Relaxed structures: Fm-3m Ar(111) on Cmc21 K2S3(110)

4 cells of Ar(111) on 1 of K2S3(110), with [1-21] along [1-10]; the film is strained by +0.4% and −3.3% in the plane and +1.5% along its normal. The learned potential PET-MAD placed the film on the substrate, for up to three pairs of terminations. DFT then relaxed up to 6 Å on each side of the interface, with the rest of the substrate held and the rest of the film rigid, and the same atoms of each slab alone.

The interface (Ar28K16S24), relaxed in r2SCAN+rVV10:
68
Lattice="6.1305 0 0 0 7.3464 0 0 0 60.48" pbc="T T F"
S 2.32 0.836 7.767
K 5.366 0.17 7.867
S 1.277 2.196 8.934
K 1.996 5.571 9.617
S 5.08 4.868 9.747
S 0.63 1.19 10.651
K 3.714 2.012 10.77
S 4.521 6.028 11.395
S 3.162 4.857 12.477
K 0.095 3.683 12.705
K 1.27 0.01 13.564
S 4.366 1.186 13.779
S 3.016 2.363 14.851
K 3.821 5.715 15.443
S 0.783 4.859 15.655
S 2.392 1.186 16.457
K 5.485 2.042 16.669
S 0.159 6.037 17.262
S 4.94 4.859 18.334
K 1.905 3.683 18.549
K 3.087 0.01 19.419
S 0.052 1.186 19.634
S 4.833 2.363 20.706
K 5.638 5.715 21.298
S 2.6 4.859 21.51
S 4.21 1.186 22.312
K 1.171 2.042 22.524
S 1.976 6.037 23.117
S 0.626 4.859 24.189
K 3.723 3.683 24.404
K 4.907 0.021 25.271
S 1.845 1.185 25.512
S 0.488 2.371 26.586
K 1.287 5.706 27.204
S 4.354 4.866 27.332
S 6.027 1.192 28.216
K 2.979 1.929 28.388
S 3.742 5.92 29.034
K 5.733 3.85 30.108
S 2.646 4.595 30.202
Ar 5.46 6.559 32.614
Ar 5.444 2.95 33.589
Ar 2.434 0.997 33.751
Ar 2.357 4.741 34.233
Ar 5.98 0.391 36.225
Ar 6.031 4.16 37.081
Ar 2.955 2.351 37.18
Ar 2.989 6.121 37.383
Ar 4.03 0.702 40.286
Ar 0.965 2.538 40.286
Ar 4.03 4.375 40.286
Ar 0.965 6.212 40.286
Ar 1.987 0.702 43.318
Ar 5.052 2.538 43.318
Ar 1.987 4.375 43.318
Ar 5.052 6.212 43.318
Ar 6.074 0.702 46.349
Ar 3.008 2.538 46.349
Ar 6.074 4.375 46.349
Ar 3.008 6.212 46.349
Ar 4.012 0.665 49.522
Ar 0.947 2.502 49.522
Ar 4.012 4.338 49.522
Ar 0.947 6.175 49.522
Ar 1.951 0.671 52.642
Ar 5.017 2.508 52.642
Ar 1.951 4.344 52.642
Ar 5.017 6.181 52.642

The strained slab of Fm-3m Ar(111) alone (Ar28), relaxed in r2SCAN+rVV10:
28
Lattice="6.1305 0 0 0 7.3464 0 0 0 33.6" pbc="T T F"
Ar 6.081 2.596 6.918
Ar 6.078 6.272 6.931
Ar 3.014 0.762 8.07
Ar 3.015 4.439 8.059
Ar 6.081 0.758 10.23
Ar 6.09 4.429 10.226
Ar 3.025 2.596 11.317
Ar 3.03 6.266 11.313
Ar 4.061 0.768 14.326
Ar 0.995 2.605 14.326
Ar 4.061 4.441 14.326
Ar 0.995 6.278 14.326
Ar 2.017 0.768 17.358
Ar 5.082 2.605 17.358
Ar 2.017 4.441 17.358
Ar 5.082 6.278 17.358
Ar 6.104 0.768 20.389
Ar 3.039 2.605 20.389
Ar 6.104 4.441 20.389
Ar 3.039 6.278 20.389
Ar 4.042 0.731 23.562
Ar 0.977 2.568 23.562
Ar 4.042 4.404 23.562
Ar 0.977 6.241 23.562
Ar 1.982 0.737 26.682
Ar 5.047 2.574 26.682
Ar 1.982 4.41 26.682
Ar 5.047 6.247 26.682
